Relaxed structures: P6/mmm CoSn(0001) on F-43m YNiSb(110)

5 cells of CoSn(0001) on 4 of YNiSb(110), with [1-100] along [1-10]; the film is strained by −1.5% and −3.5% in the plane and +1.5% along its normal. The learned potential PET-MAD placed the film on the substrate, for up to three pairs of terminations. DFT then relaxed up to 6 Å on each side of the interface, with the rest of the substrate held and the rest of the film rigid, and the same atoms of each slab alone.

The strained slab of P6/mmm CoSn(0001) alone (45 Co and 45 Sn atoms), relaxed in r2SCAN+rVV10:
90
Lattice="-8.9265 0 0 -4.4633 -12.624 0 0 0 24" pbc="T T F"
Sn -10.409 -10.197 6.54
Sn -7.455 -10.197 6.539
Sn -5.946 -7.672 6.54
Sn -2.991 -7.672 6.539
Sn -10.409 -5.147 6.54
Sn -7.455 -5.147 6.539
Sn -5.946 -2.622 6.54
Sn -2.991 -2.622 6.539
Sn -7.454 -0.098 6.539
Sn -1.483 -0.098 6.54
Sn -4.469 -10.197 8.644
Sn -8.932 -7.672 8.644
Sn -4.469 -5.147 8.644
Sn -8.932 -2.622 8.644
Sn -4.469 -0.097 8.644
Co -11.164 -11.459 8.708
Co -6.7 -11.459 8.707
Co -8.932 -10.197 8.708
Co -11.164 -8.934 8.707
Co -6.7 -8.934 8.708
Co -4.469 -7.672 8.708
Co -11.164 -6.41 8.708
Co -6.7 -6.41 8.707
Co -8.932 -5.147 8.708
Co -6.701 -3.885 8.708
Co -2.237 -3.885 8.707
Co -4.469 -2.622 8.708
Co -6.7 -1.36 8.707
Co -2.237 -1.36 8.708
Co -8.932 -0.097 8.708
Sn -10.408 -10.197 10.806
Sn -7.456 -10.197 10.806
Sn -5.945 -7.672 10.806
Sn -2.993 -7.672 10.806
Sn -10.408 -5.147 10.806
Sn -7.456 -5.148 10.806
Sn -5.945 -2.623 10.806
Sn -2.993 -2.623 10.806
Sn -7.456 -0.098 10.806
Sn -1.481 -0.098 10.806
Co -11.163 -11.46 12.926
Co -6.702 -11.461 12.926
Co -8.931 -10.197 12.925
Sn -4.47 -10.198 12.924
Co -11.165 -8.936 12.926
Co -6.7 -8.936 12.926
Sn -8.933 -7.673 12.924
Co -4.468 -7.672 12.925
Co -11.163 -6.411 12.926
Co -6.702 -6.411 12.926
Co -8.931 -5.147 12.925
Sn -4.47 -5.148 12.924
Co -6.7 -3.886 12.926
Co -2.239 -3.886 12.926
Sn -8.933 -2.623 12.924
Co -4.468 -2.622 12.925
Co -6.702 -1.361 12.926
Co -2.237 -1.361 12.926
Co -8.931 -0.097 12.925
Sn -4.47 -0.098 12.924
Sn -10.406 -10.196 15.037
Sn -7.455 -10.197 15.036
Sn -5.943 -7.671 15.037
Sn -2.991 -7.672 15.036
Sn -10.406 -5.147 15.037
Sn -7.455 -5.147 15.036
Sn -5.943 -2.622 15.037
Sn -2.991 -2.622 15.036
Sn -7.455 -0.098 15.036
Sn -1.48 -0.097 15.037
Co -11.169 -11.46 17.085
Co -6.702 -11.461 17.085
Co -8.931 -10.194 17.075
Co -11.165 -8.937 17.085
Co -6.706 -8.935 17.085
Co -4.467 -7.669 17.075
Co -11.169 -6.41 17.085
Co -6.701 -6.412 17.085
Co -8.931 -5.144 17.075
Co -6.706 -3.885 17.085
Co -2.238 -3.887 17.085
Co -4.467 -2.62 17.075
Co -6.702 -1.362 17.085
Co -2.242 -1.36 17.085
Co -8.931 -0.095 17.075
Sn -4.471 -10.194 17.466
Sn -8.934 -7.669 17.466
Sn -4.471 -5.144 17.466
Sn -8.934 -2.619 17.466
Sn -4.471 -0.095 17.466
